Relaxed surfaces of CuHgTe2 (I-42d)

Miller indices refer to the conventional cell with roughly a = 6.2 Å, c = 12.4 Å. A slab's termination, or an adsorbate's site, needn't be the most stable one. Unless it was free, the lattice is the bulk crystal's, which may come from another functional.

A (110) slab with H added as an adsorbate (4 Cu, 1 H, 4 Hg and 8 Te atoms), relaxed in r2SCAN with the first 8 atoms held:
17
Lattice="7.5234 0 0 -2.3766 7.1381 0 0 0 21.2144" pbc="T T F"
Te -1.219 6.125 5.614
Te 3.98 2.853 6.114
Hg 3.445 0.187 6.554
Cu 6.207 3.86 6.639
Hg -2.245 6.922 8.084
Te 0.215 2.678 8.183
Cu 2.665 3.481 8.151
Te 2.58 6.013 8.504
Te 3.752 2.467 10.234
Cu 1.396 7.058 10.5
Hg -1.069 3.473 10.592
Te -1.068 6.348 10.611
Cu 7.306 0.42 12.157
Hg 2.039 3.345 12.16
Te 2.764 6.249 12.491
Te -0.345 2.659 13.226
H 1.936 6.856 13.813

A (110) slab with H added as an adsorbate (4 Cu, 1 H, 4 Hg and 8 Te atoms), relaxed in r2SCAN with the first 8 atoms held:
17
Lattice="7.5234 0 0 -2.3766 7.1381 0 0 0 21.2144" pbc="T T F"
Te -1.219 6.125 5.614
Te 3.98 2.853 6.114
Hg 3.445 0.187 6.554
Cu 6.207 3.86 6.639
Hg -2.245 6.922 8.084
Te 0.215 2.678 8.183
Cu 2.665 3.481 8.151
Te 2.58 6.013 8.504
Te 3.692 2.422 10.24
Hg 6.375 3.399 10.581
Te -1.021 6.265 10.561
Cu 1.436 7.013 10.559
H 4.103 5.871 12.012
Cu 7.205 0.17 12.086
Hg 2.004 3.511 12.139
Te 2.499 6.273 12.769
Te -0.323 2.45 13.104

A (110) slab with S added as an adsorbate (4 Cu, 4 Hg, 1 S and 8 Te atoms), relaxed in r2SCAN with the first 8 atoms held:
17
Lattice="7.5234 0 0 -2.3766 7.1381 0 0 0 21.2144" pbc="T T F"
Te -1.219 6.125 5.614
Te 3.98 2.853 6.114
Hg 3.445 0.187 6.554
Cu 6.207 3.86 6.639
Hg -2.245 6.922 8.084
Te 0.215 2.678 8.183
Cu 2.665 3.481 8.151
Te 2.58 6.013 8.504
Te 3.896 2.394 10.106
Te -0.925 6.253 10.498
Hg -0.99 3.388 10.641
Cu 1.639 6.916 10.702
Cu 0.067 0.412 12.094
Hg 2.195 3.075 12.082
Te 3.323 5.942 12.579
S 3.736 0.065 12.898
Te -0.173 2.602 13.24

A (110) slab with S added as an adsorbate (4 Cu, 4 Hg, 1 S and 8 Te atoms), relaxed in r2SCAN with the first 8 atoms held:
17
Lattice="7.5234 0 0 -2.3766 7.1381 0 0 0 21.2144" pbc="T T F"
Te -1.219 6.125 5.614
Te 3.98 2.853 6.114
Hg 3.445 0.187 6.554
Cu 6.207 3.86 6.639
Hg -2.245 6.922 8.084
Te 0.215 2.678 8.183
Cu 2.665 3.481 8.151
Te 2.58 6.013 8.504
Te 3.777 2.584 10.274
Cu 3.781 0.029 10.435
Hg -0.954 3.411 10.609
Te -1.058 6.32 10.608
Cu -0.157 0.544 12.094
Te 2.712 6.575 12.505
Hg 2.419 2.14 12.743
Te -0.197 2.769 13.211
S 3.882 0.667 14.129

A (110) slab (4 Cu, 4 Hg and 8 Te atoms), relaxed in r2SCAN with the first 8 atoms held:
16
Lattice="7.5234 0 0 -2.3766 7.1381 0 0 0 21.2144" pbc="T T F"
Te -1.219 6.125 5.614
Te 3.98 2.853 6.114
Hg 3.445 0.187 6.554
Cu 6.207 3.86 6.639
Hg -2.245 6.922 8.084
Te 0.215 2.678 8.183
Cu 2.665 3.481 8.151
Te 2.58 6.013 8.504
Te 3.776 2.448 10.205
Te -0.977 6.263 10.539
Hg -1.052 3.381 10.629
Cu 1.47 7.057 10.556
Cu 7.375 0.288 12.085
Hg 2.262 3.743 12.162
Te 2.781 6.413 12.594
Te -0.032 2.556 13.095
